Relaxed structures from a DFT study of an O vacancy near the interface of amorphous Al2O3 on amorphous In3GaZn2O8

They can include metastable forms and reference structures, such as a clean host or a free molecule. Learned potentials proposed many of the starting structures, and made any amorphous part.

A reaction's end (Al52Ga10H2In30O157Zn20), relaxed in r2SCAN:
271
Lattice="11 0 0 0 11 0 0 0 26.1985" pbc="T T T"
O 7.522 9.489 0.233
O 0.35 10.091 0.195
In 8.241 3.488 0.481
In 2.572 3.747 0.621
O 5.553 7.17 0.633
Zn 3.617 0.389 0.791
Zn 6.922 0.24 0.858
O 9.273 5.193 0.874
Ga 5.722 5.267 1.046
In 9.398 9.145 1.018
In 3.482 7.478 1.09
O 1.334 7.758 1.136
O 5.995 3.19 1.195
O 3.847 5.243 1.402
In 0.12 6.043 1.393
Zn 0.036 2.496 1.632
O 3.291 9.701 1.726
O 3.34 2.064 1.922
O 9.187 2.287 1.877
Zn 1.357 9.711 1.94
O 1.108 3.999 2.249
O 9.445 7.526 2.341
O 5.858 0.186 2.486
O 0.885 0.835 2.518
O 8.828 10.555 2.503
Zn 8.48 5.77 2.577
O 6.569 5.624 2.714
In 5.363 2.214 2.919
O 3.925 7.283 3.167
Ga 10.33 0.138 3.369
Ga 2.364 1.565 3.447
Zn 3.994 5.209 3.406
O 0.591 6.557 3.555
O 0.221 9.471 3.588
In 4.277 9.497 3.566
Zn 8.886 2.766 3.742
O 9.546 4.601 3.814
Ga 10.182 7.755 4.043
O 7.139 2.01 4.081
O 4.586 3.606 4.242
O 6.144 8.925 4.173
In 7.275 10.707 4.151
O 3.549 0.397 4.294
In 0.69 4.481 4.272
Zn 2.306 7.165 4.307
In 6.33 6.86 4.478
O 10.06 1.368 4.669
O 1.775 2.578 4.873
O 2.581 5.335 4.898
O 8.492 7.067 4.909
O 2.856 8.81 5.205
Zn 1.076 9.48 5.379
O 8.837 9.954 5.474
O 6.807 4.938 5.725
H 8.709 3.212 5.808
In 8.933 5.096 5.848
O 10.818 8.011 5.837
O 6.415 0.406 6.039
Zn 4.396 0.462 6.038
In 6.596 2.758 5.981
In 3.288 3.843 6.111
O 4.938 6.865 6.054
O 0.074 4.746 6.272
In 9.569 0.557 6.534
Zn 1.3 1.567 6.488
O 4.599 2.306 6.622
H 10.557 3.184 6.766
In 8.833 8.25 6.779
O 0.673 10.71 6.865
Zn 0.377 6.486 7.043
In 3.825 8.228 7.072
Zn 5.745 5.563 7.225
O 10.532 2.339 7.292
O 9.368 6.331 7.6
O 4.252 10.249 7.58
O 2.141 2.733 7.736
O 1.707 7.752 7.803
O 7.081 8.591 7.767
O 4.186 4.613 8.047
In 6.473 10.593 8.008
Ga 0.844 9.409 8.243
O 8.484 0.448 8.304
In 4.053 2.467 8.696
In 7.791 2.561 8.691
O 10.112 9.059 8.809
O 6.609 5.732 8.918
O 5.899 1.419 9.026
In 0.427 3.006 9.161
Zn 8.584 5.477 9.186
O 4.271 7.903 9.15
O 9.451 3.783 9.706
In 6.541 7.797 9.669
Zn 2.282 7.497 9.799
O 1.866 9.618 9.757
In 4.043 10.049 9.854
O 10.946 1.12 9.978
O 3.319 1.039 10.06
In 4.747 5.258 10.053
O 6.161 9.857 10.083
In 9.259 10.972 10.222
O 1.899 3.723 10.385
O 8.526 7.069 10.425
Ga 10.133 7.945 10.359
Zn 1.557 0.364 10.64
O 0.555 6.853 10.59
O 4.684 3.262 10.675
O 7.995 1.598 10.826
Zn 5.982 1.678 10.964
O 3.18 6.322 11.094
O 5.949 6.445 11.345
O 9.89 9.442 11.53
Ga 3.055 2.696 11.551
In 9.155 2.983 11.85
In 1.452 5.278 11.853
O 3.708 9.534 11.993
Zn 7.798 6.398 12.178
O 2.035 1.285 12.278
O 10.845 3.956 12.395
In 4.482 7.488 12.364
O 7.912 4.509 12.607
O 5.293 1.236 12.695
O 2.922 4.022 12.839
O 6.189 8.608 12.82
Zn 5.493 10.357 12.834
O 9.981 1.364 13.235
Ga 9.902 8.916 13.314
O 8.671 7.541 13.53
Ga 0.795 1.43 13.58
In 2.433 9.474 13.646
O 0.611 8.37 13.739
O 0.9 5.644 14.004
O 3.334 7.537 14.029
Al 10.934 4.209 14.125
Ga 5.895 1.996 14.249
O 5.667 3.846 14.277
Al 7.497 4.195 14.294
Zn 3.841 4.446 14.375
O 7.704 2.393 14.465
In 7.137 8.564 14.632
O 1.297 10.962 14.581
O 0.904 2.868 14.717
O 6.378 10.554 14.705
O 9.393 9.902 14.828
Al 0.752 7.074 14.942
O 9.426 4.494 15.002
In 9.13 1.051 15.201
O 7.255 5.683 15.363
O 3.053 9.403 15.73
O 4.032 5.769 15.893
Al 8.955 5.964 15.93
O 10.201 7.245 15.855
Al 3.617 7.645 15.864
O 5.234 1.579 15.981
O 5.603 7.691 15.96
O 1.9 6.883 16.235
Al 6.149 0.086 16.348
O 2.99 3.524 16.278
Al 9.764 8.948 16.324
Al 1.805 10.537 16.277
Al 5.748 5.862 16.395
Al 1.204 2.643 16.474
O 8.072 8.469 16.648
O 10.368 2.064 16.672
Al 2.361 5.193 16.694
O 7.842 0.393 16.826
O 2.031 1.155 16.899
Al 4.519 2.885 16.978
O 0.633 4.309 17.038
O 0.274 9.727 16.951
O 5.709 4.197 17.244
Al 9.763 3.581 17.395
O 5.484 9.851 17.413
O 8.878 5.167 17.517
Al 6.52 8.277 17.506
O 8.022 2.897 17.831
O 3.83 7.763 17.869
O 6.607 6.419 17.974
Al 7.251 4.474 18.114
O 2.573 10.276 18.236
Al 7.908 1.247 18.367
O 2.534 5.308 18.45
Al 4.065 9.416 18.354
O 4.179 2.057 18.479
Al 2.521 1.154 18.733
Al 0.818 9.641 18.692
O 1.414 2.592 18.848
Al 2.684 6.971 18.951
Al 1.091 4.386 19.089
O 6.448 0.633 19.173
O 10.177 3.51 19.19
O 1.308 8.018 19.174
O 6.804 8.565 19.26
O 10.134 9.117 19.295
O 9.312 0.915 19.395
O 0.023 5.772 19.451
O 0.765 0.228 19.584
Al 10.87 1.878 19.568
Al 7.194 6.833 19.7
O 7.483 4.765 19.874
Al 10.643 7.459 19.918
Al 5.051 1.577 19.985
Al 9.415 5.059 19.961
O 8.905 6.831 20.042
O 4.506 9.39 20.145
Al 6.356 10.024 20.295
Al 9.462 10.381 20.285
O 3.324 0.911 20.426
O 3.408 6.805 20.55
O 1.812 4.344 20.919
O 5.909 6.42 20.876
O 5.894 2.861 20.983
O 7.947 10.243 21.081
O 0.414 1.929 21.306
Al 6.115 4.666 21.323
Al 4.804 7.799 21.288
O 5.541 0.393 21.396
Al 0.933 0.216 21.487
Al 3.77 10.509 21.499
O 9.811 4.658 21.642
O 0.127 7.444 21.634
O 2.054 9.847 21.562
Al 2.925 5.525 21.653
O 10.388 10.432 21.765
O 6.143 8.814 21.973
Al 1.356 3.122 22.107
O 4.346 4.604 22.215
Al 6.488 1.694 22.315
Al 1.676 8.176 22.393
Al 0.096 5.769 22.534
O 3.606 8.29 22.58
O 8.151 2.292 22.687
Al 7.526 9.597 22.667
O 7.16 4.866 22.834
O 1.871 6.329 22.819
O 2.754 2.44 23.015
Al 8.786 4.082 22.969
O 0.615 4.064 23.349
O 3.956 10.931 23.318
O 1.002 0.447 23.46
Al 4.138 3.422 23.521
O 8.943 8.908 23.488
Al 10.414 10.012 23.456
O 7 0.101 23.577
O 5.579 2.404 23.703
O 9.82 5.889 23.798
Al 2.637 0.893 23.901
O 0.721 8.829 23.857
O 4.974 6.432 24.11
Al 4.115 7.907 24.205
Al 8.531 1.536 24.28
Al 6.521 5.749 24.253
Al 9.214 7.377 24.425
Al 5.391 10.805 24.367
O 9.806 0.336 24.587
O 9.295 3.359 24.599
O 5.354 9.096 24.814
O 7.522 7.104 24.858
Al 0.007 3.906 24.977
O 4.004 3.398 25.306
O 2.792 8.066 25.337
Al 0.51 0.648 25.37
O 2.33 0.7 25.586
Al 5.682 2.598 25.616
O 6.556 4.581 25.587
Al 1.002 8.427 25.61
O 7.459 1.784 25.694
O 5.181 0.771 25.844
O 10.245 7.792 25.786
Al 6.512 8.211 25.825
O 0.385 2.37 25.877
O 1.024 4.979 25.953

A reaction's end (Al52Ga10H2In30O157Zn20), relaxed in r2SCAN:
271
Lattice="11 0 0 0 11 0 0 0 26.1985" pbc="T T T"
O 0.325 10.067 0.196
O 7.509 9.467 0.263
In 8.218 3.538 0.377
O 5.503 7.14 0.626
In 2.526 3.706 0.651
Zn 6.892 0.238 0.798
Zn 3.602 0.312 0.787
O 9.213 5.206 0.982
Ga 5.694 5.25 1.049
O 5.93 3.185 1.147
In 3.424 7.432 1.111
In 9.379 9.109 1.084
O 1.278 7.724 1.157
O 3.821 5.184 1.435
In 0.087 6.007 1.421
Zn 10.998 2.363 1.647
O 9.124 2.281 1.712
O 3.239 9.643 1.731
O 3.267 2.01 1.94
Zn 1.305 9.748 1.961
O 0.999 3.945 2.266
O 5.765 0.104 2.398
O 9.425 7.499 2.433
O 0.796 0.757 2.585
O 8.851 10.528 2.559
O 6.519 5.59 2.747
Zn 8.45 5.732 2.688
In 5.309 2.131 2.809
O 3.886 7.225 3.172
Zn 4.097 5.148 3.432
Ga 2.281 1.49 3.468
Zn 8.812 2.772 3.527
Ga 10.258 0.042 3.639
O 0.567 6.49 3.619
In 4.256 9.409 3.563
O 0.255 9.426 3.653
O 7.138 1.893 3.909
O 9.418 4.541 4.038
O 6.165 8.813 4.017
Ga 10.223 7.746 4.115
In 7.219 10.611 4.056
O 3.394 0.259 4.3
O 4.717 3.502 4.275
In 0.637 4.415 4.305
Zn 2.302 7.088 4.336
O 10.083 1.593 4.586
In 6.408 6.832 4.559
O 2.64 5.248 4.844
O 1.764 2.557 4.891
O 8.539 7.177 5.061
O 2.972 8.67 5.274
Zn 1.234 9.498 5.39
O 8.938 10.246 5.44
In 6.391 2.747 5.711
O 6.87 4.905 5.675
O 6.217 0.204 5.886
O 10.894 8.097 5.891
Zn 4.236 0.386 6.038
In 3.202 3.792 6.139
In 8.961 5.241 6.054
In 8.867 1.23 6.286
O 0.119 4.845 6.314
O 5.218 6.904 6.291
Zn 1.157 1.548 6.505
O 4.505 2.242 6.622
H 10.627 3.307 6.826
In 8.968 8.539 6.853
O 1.086 10.683 6.883
Zn 0.434 6.587 7.105
In 3.936 8.216 7.16
O 10.502 2.412 7.252
Zn 5.886 5.402 7.306
H 8.644 4.008 7.418
O 2.084 2.77 7.742
O 9.48 6.591 7.728
O 4.271 10.267 7.673
O 1.821 7.777 7.897
O 4.189 4.648 8.047
O 7.244 8.806 7.979
In 6.45 10.788 7.979
O 8.44 0.647 8.295
Ga 0.971 9.492 8.257
In 4.009 2.523 8.701
In 7.827 2.838 8.804
O 10.209 9.203 8.818
O 6.007 1.738 8.889
O 6.827 4.878 8.974
In 0.427 3.044 9.16
Zn 8.701 5.597 9.211
O 4.458 7.977 9.255
O 9.506 3.85 9.794
Zn 2.283 7.504 9.85
In 6.613 8.159 9.89
O 1.88 9.619 9.864
In 4.012 10.083 9.882
O 3.346 1.072 10.048
O 10.979 1.193 10.032
In 4.844 5.226 10.041
In 9.28 0.055 10.122
O 6.135 10.22 10.169
Ga 10.168 8.048 10.337
O 1.898 3.756 10.405
O 8.522 7.192 10.412
O 0.535 6.893 10.633
Zn 1.574 0.411 10.669
O 4.673 3.264 10.711
O 8.007 1.678 10.834
Zn 5.998 1.633 10.897
O 3.218 6.314 11.069
O 6.033 6.508 11.183
O 9.879 9.523 11.515
Ga 3.061 2.752 11.578
In 9.181 2.991 11.903
In 1.449 5.304 11.868
O 3.752 9.545 12.017
Zn 7.867 6.411 12.147
O 2.08 1.323 12.3
In 4.514 7.487 12.306
O 10.865 3.969 12.438
O 7.944 4.558 12.625
O 5.328 1.254 12.668
O 6.263 8.601 12.687
Zn 5.529 10.368 12.794
O 2.92 4.073 12.866
O 10.013 1.385 13.262
Ga 9.922 8.973 13.291
O 8.707 7.573 13.505
Ga 0.829 1.451 13.597
In 2.459 9.466 13.642
O 0.623 8.387 13.733
O 0.902 5.668 14.02
O 3.405 7.534 14.003
Ga 5.895 2.053 14.201
Al 10.957 4.223 14.165
O 5.681 3.899 14.263
Al 7.516 4.226 14.303
O 7.712 2.418 14.442
Zn 3.85 4.497 14.385
In 7.137 8.533 14.585
O 1.32 10.961 14.566
O 0.922 2.877 14.747
O 6.348 10.486 14.673
O 9.403 9.928 14.818
Al 0.741 7.098 14.948
O 9.441 4.497 15.045
In 9.143 1.075 15.201
O 7.274 5.713 15.366
O 3.059 9.396 15.718
O 5.241 1.589 15.928
O 4.04 5.782 15.908
O 10.202 7.263 15.865
Al 3.634 7.648 15.852
O 5.613 7.699 15.939
Al 8.964 5.982 15.961
O 1.913 6.901 16.219
Al 6.136 0.08 16.296
O 2.995 3.54 16.288
Al 9.759 8.97 16.312
Al 1.814 10.536 16.264
Al 5.758 5.872 16.397
Al 1.217 2.652 16.509
O 8.071 8.48 16.627
O 10.375 2.067 16.69
Al 2.361 5.207 16.694
O 7.822 0.408 16.79
O 2.051 1.153 16.879
O 0.276 9.739 16.936
Al 4.528 2.885 16.955
O 0.629 4.331 17.03
O 5.72 4.199 17.227
Al 9.763 3.595 17.383
O 5.48 9.864 17.394
O 8.875 5.18 17.541
Al 6.524 8.295 17.489
O 8.023 2.902 17.818
O 3.839 7.768 17.864
O 6.601 6.432 17.967
Al 7.248 4.473 18.116
O 2.574 10.274 18.221
Al 7.9 1.247 18.342
Al 4.07 9.422 18.346
O 2.525 5.323 18.449
O 4.189 2.052 18.451
Al 2.526 1.153 18.712
Al 0.815 9.646 18.677
O 1.41 2.596 18.8
Al 2.684 6.985 18.947
Al 1.08 4.396 19.082
O 6.448 0.636 19.163
O 10.179 3.516 19.18
O 1.302 8.024 19.161
O 6.797 8.579 19.247
O 10.126 9.123 19.274
O 9.304 0.91 19.371
O 0.012 5.783 19.445
Al 10.864 1.876 19.538
O 0.765 0.233 19.564
Al 7.181 6.847 19.694
O 7.47 4.773 19.87
Al 9.405 5.068 19.95
Al 10.634 7.468 19.909
Al 5.052 1.585 19.965
O 8.893 6.841 20.036
O 4.498 9.399 20.141
Al 6.346 10.034 20.287
Al 9.447 10.38 20.269
O 3.323 0.923 20.402
O 3.392 6.815 20.55
O 1.799 4.338 20.9
O 5.895 6.433 20.87
O 5.882 2.876 20.962
O 7.936 10.241 21.074
O 0.404 1.929 21.279
Al 6.099 4.677 21.316
Al 4.784 7.804 21.301
O 5.536 0.407 21.385
Al 0.918 0.217 21.476
O 2.046 9.852 21.55
Al 3.758 10.526 21.479
O 9.801 4.66 21.63
Al 2.901 5.527 21.641
O 0.113 7.459 21.625
O 10.376 10.428 21.748
O 6.121 8.824 21.976
Al 1.333 3.123 22.093
O 4.321 4.604 22.2
Al 6.464 1.72 22.301
Al 1.661 8.179 22.395
Al 0.066 5.781 22.53
O 3.579 8.284 22.594
O 8.129 2.303 22.69
Al 7.513 9.597 22.659
O 7.142 4.874 22.827
O 1.842 6.323 22.808
O 2.725 2.435 23.003
Al 8.78 4.107 22.973
O 0.594 4.064 23.341
O 3.943 10.932 23.293
O 0.985 0.44 23.444
Al 10.398 10.002 23.441
Al 4.098 3.431 23.514
O 8.925 8.906 23.475
O 6.988 0.094 23.577
O 5.543 2.417 23.683
O 9.765 5.903 23.769
Al 2.621 0.884 23.892
O 0.698 8.82 23.864
O 4.938 6.42 24.089
Al 6.493 5.762 24.238
Al 4.078 7.891 24.223
Al 8.489 1.497 24.259
Al 5.367 10.786 24.348
Al 9.177 7.386 24.428
O 9.789 0.326 24.57
O 9.3 3.365 24.599
O 5.319 9.086 24.83
O 7.484 7.116 24.855
Al 0.03 3.844 24.974
O 3.955 3.388 25.298
Al 0.499 0.606 25.361
O 2.75 8.025 25.352
O 2.322 0.636 25.572
Al 5.634 2.582 25.588
O 6.539 4.598 25.573
Al 0.961 8.407 25.629
O 7.411 1.789 25.652
O 5.141 0.76 25.817
O 10.198 7.782 25.801
O 0.411 2.326 25.876
Al 6.479 8.204 25.851
O 0.989 4.944 25.97

A reaction's end (Al52Ga10H2In30O157Zn20), relaxed in r2SCAN:
271
Lattice="11 0 0 0 11 0 0 0 26.1985" pbc="T T T"
O 7.525 9.475 0.234
O 0.373 10.135 0.184
In 8.246 3.472 0.458
In 2.55 3.75 0.578
O 5.563 7.15 0.606
Zn 3.599 0.411 0.789
O 9.319 5.168 0.825
Zn 6.909 0.219 0.864
Ga 5.719 5.249 1.036
In 9.407 9.171 1.031
In 3.499 7.484 1.082
O 1.359 7.79 1.142
O 5.995 3.181 1.188
O 3.843 5.238 1.384
In 0.144 6.07 1.388
Zn 0.024 2.538 1.605
O 3.298 9.719 1.716
O 3.339 2.083 1.915
O 9.18 2.293 1.879
Zn 1.363 9.741 1.936
O 1.114 4.019 2.241
O 9.447 7.521 2.329
O 5.852 0.187 2.494
O 0.879 0.864 2.505
Zn 8.496 5.759 2.527
O 8.82 10.572 2.501
O 6.589 5.619 2.688
In 5.358 2.218 2.918
O 3.941 7.286 3.157
Ga 10.329 0.166 3.354
Ga 2.359 1.588 3.436
Zn 3.965 5.199 3.382
O 0.596 6.574 3.549
O 0.21 9.49 3.574
In 4.283 9.516 3.555
Zn 8.877 2.778 3.74
O 9.544 4.613 3.795
Ga 10.176 7.761 4.034
O 7.133 2.015 4.082
O 4.577 3.614 4.234
O 6.145 8.927 4.164
In 7.271 10.712 4.155
O 3.539 0.412 4.286
In 0.686 4.493 4.261
Zn 2.316 7.176 4.295
In 6.321 6.856 4.45
O 10.056 1.379 4.667
O 1.769 2.592 4.869
O 2.577 5.345 4.891
O 8.485 7.077 4.901
O 2.855 8.823 5.192
Zn 1.072 9.488 5.363
O 8.829 9.961 5.473
O 6.8 4.943 5.712
H 8.71 3.224 5.798
In 8.926 5.109 5.831
O 10.812 8.022 5.827
O 6.403 0.408 6.036
Zn 4.386 0.47 6.031
In 6.595 2.764 5.983
O 4.939 6.876 6.042
In 3.285 3.851 6.103
O 0.066 4.755 6.257
In 9.57 0.56 6.529
Zn 1.297 1.575 6.478
O 4.595 2.312 6.616
H 10.547 3.19 6.762
In 8.821 8.253 6.767
O 0.673 10.715 6.856
Zn 0.372 6.493 7.029
In 3.823 8.235 7.061
Zn 5.741 5.573 7.213
O 10.527 2.345 7.288
O 9.362 6.338 7.59
O 4.243 10.255 7.577
O 2.137 2.735 7.731
O 1.704 7.757 7.792
O 7.077 8.597 7.768
O 4.184 4.617 8.039
In 6.465 10.597 8.004
Ga 0.842 9.413 8.234
O 8.48 0.449 8.297
In 4.048 2.469 8.69
In 7.791 2.559 8.683
O 10.111 9.066 8.808
O 6.606 5.736 8.907
O 5.895 1.423 9.021
O 4.265 7.906 9.142
In 0.425 3.007 9.156
Zn 8.581 5.48 9.174
O 9.446 3.784 9.697
In 6.537 7.799 9.665
Zn 2.281 7.496 9.787
O 1.862 9.62 9.75
In 4.035 10.05 9.85
O 10.941 1.124 9.978
In 4.746 5.257 10.044
O 3.314 1.043 10.061
O 6.152 9.859 10.082
In 9.258 10.965 10.211
O 1.9 3.72 10.378
O 8.525 7.068 10.418
Ga 10.132 7.944 10.353
Zn 1.55 0.363 10.638
O 0.554 6.851 10.582
O 4.683 3.262 10.669
O 7.994 1.593 10.818
Zn 5.98 1.678 10.96
O 3.178 6.319 11.085
O 5.947 6.443 11.338
Ga 3.052 2.689 11.545
O 9.89 9.439 11.527
In 9.154 2.977 11.84
In 1.452 5.274 11.843
O 3.701 9.529 11.992
Zn 7.797 6.389 12.169
O 2.03 1.28 12.278
O 10.847 3.945 12.381
In 4.478 7.483 12.357
O 7.903 4.498 12.593
O 5.293 1.231 12.691
O 2.918 4.015 12.835
O 6.183 8.601 12.816
Zn 5.492 10.351 12.828
O 9.976 1.361 13.238
Ga 9.898 8.91 13.31
O 8.666 7.535 13.522
Ga 0.79 1.421 13.581
In 2.43 9.464 13.646
O 0.607 8.362 13.739
O 0.896 5.635 13.994
O 3.333 7.526 14.027
Al 10.931 4.199 14.111
Ga 5.888 1.992 14.246
O 5.663 3.841 14.273
Al 7.496 4.188 14.284
Zn 3.839 4.445 14.367
O 7.696 2.386 14.468
In 7.131 8.551 14.628
O 1.293 10.953 14.583
O 0.895 2.861 14.718
O 6.374 10.541 14.702
O 9.392 9.895 14.826
Al 0.747 7.061 14.937
O 9.419 4.492 14.971
In 9.122 1.044 15.202
O 7.25 5.672 15.359
O 3.043 9.389 15.731
O 10.195 7.231 15.85
O 4.028 5.754 15.894
Al 8.954 5.944 15.921
Al 3.613 7.631 15.863
O 5.226 1.567 15.977
O 5.599 7.676 15.961
O 1.894 6.866 16.231
Al 6.143 0.074 16.344
O 2.981 3.509 16.283
Al 9.76 8.934 16.318
Al 1.795 10.522 16.28
Al 5.746 5.846 16.394
Al 1.195 2.631 16.474
O 8.068 8.461 16.645
O 10.36 2.055 16.678
Al 2.357 5.178 16.697
O 7.834 0.384 16.828
O 2.014 1.139 16.905
Al 4.511 2.869 16.98
O 0.266 9.71 16.958
O 0.625 4.292 17.055
O 5.706 4.18 17.246
Al 9.759 3.562 17.421
O 5.48 9.838 17.411
O 8.874 5.144 17.506
Al 6.518 8.265 17.503
O 8.018 2.877 17.848
O 3.825 7.75 17.866
O 6.609 6.401 17.974
Al 7.25 4.457 18.114
O 2.566 10.258 18.237
Al 7.902 1.225 18.374
Al 4.063 9.402 18.355
O 4.17 2.033 18.477
O 2.531 5.297 18.452
Al 2.509 1.133 18.738
Al 0.814 9.622 18.699
O 1.407 2.577 18.86
Al 2.686 6.959 18.953
Al 1.092 4.372 19.097
O 6.444 0.607 19.184
O 10.166 3.496 19.218
O 1.306 7.999 19.183
O 6.806 8.549 19.257
O 10.137 9.1 19.315
O 9.31 0.897 19.401
O 0.019 5.752 19.473
O 0.763 0.214 19.59
Al 10.866 1.862 19.578
Al 7.195 6.819 19.696
O 7.485 4.743 19.877
Al 10.645 7.442 19.937
Al 5.038 1.546 19.98
Al 9.413 5.048 19.99
O 8.903 6.817 20.05
O 4.508 9.366 20.145
Al 6.358 9.997 20.303
Al 9.463 10.368 20.298
O 3.32 0.88 20.428
O 3.418 6.79 20.546
O 1.818 4.33 20.917
O 5.912 6.4 20.869
O 5.882 2.832 20.974
O 7.948 10.227 21.091
O 0.41 1.919 21.315
Al 6.101 4.644 21.308
Al 4.812 7.78 21.286
O 5.528 0.356 21.403
Al 0.932 0.205 21.495
Al 3.762 10.471 21.512
Al 2.934 5.51 21.645
O 2.042 9.828 21.565
O 9.779 4.678 21.695
O 0.127 7.419 21.654
O 10.387 10.425 21.779
O 6.16 8.786 21.967
Al 1.369 3.106 22.109
O 4.354 4.586 22.201
Al 6.461 1.653 22.298
Al 1.681 8.164 22.402
O 8.14 2.204 22.637
Al 0.13 5.751 22.567
O 3.621 8.304 22.572
Al 7.54 9.565 22.676
O 7.156 4.819 22.818
O 1.907 6.328 22.817
Al 8.722 3.935 22.894
O 2.774 2.421 22.993
O 0.646 4.059 23.342
O 3.948 10.914 23.337
O 1.005 0.441 23.468
Al 4.149 3.405 23.509
O 8.964 8.884 23.498
Al 10.43 10.008 23.472
O 7.007 0.073 23.588
O 5.588 2.381 23.695
Al 2.638 0.897 23.908
O 0.734 8.822 23.864
O 10.014 5.889 23.958
O 5.008 6.432 24.07
Al 6.544 5.726 24.238
Al 4.134 7.897 24.194
Al 8.494 1.481 24.267
Al 5.392 10.786 24.375
O 9.247 3.355 24.537
Al 9.269 7.366 24.46
O 9.801 0.333 24.587
O 7.563 7.071 24.848
O 5.381 9.075 24.801
Al 10.923 4.067 24.942
O 4.015 3.4 25.29
O 2.815 8.077 25.33
Al 0.491 0.719 25.369
O 2.313 0.799 25.597
Al 5.68 2.587 25.614
O 6.56 4.563 25.576
Al 1.024 8.457 25.62
O 7.453 1.764 25.692
O 5.174 0.759 25.845
O 0.324 2.455 25.847
O 10.263 7.837 25.825
Al 6.54 8.185 25.809
O 1.048 5.031 25.944
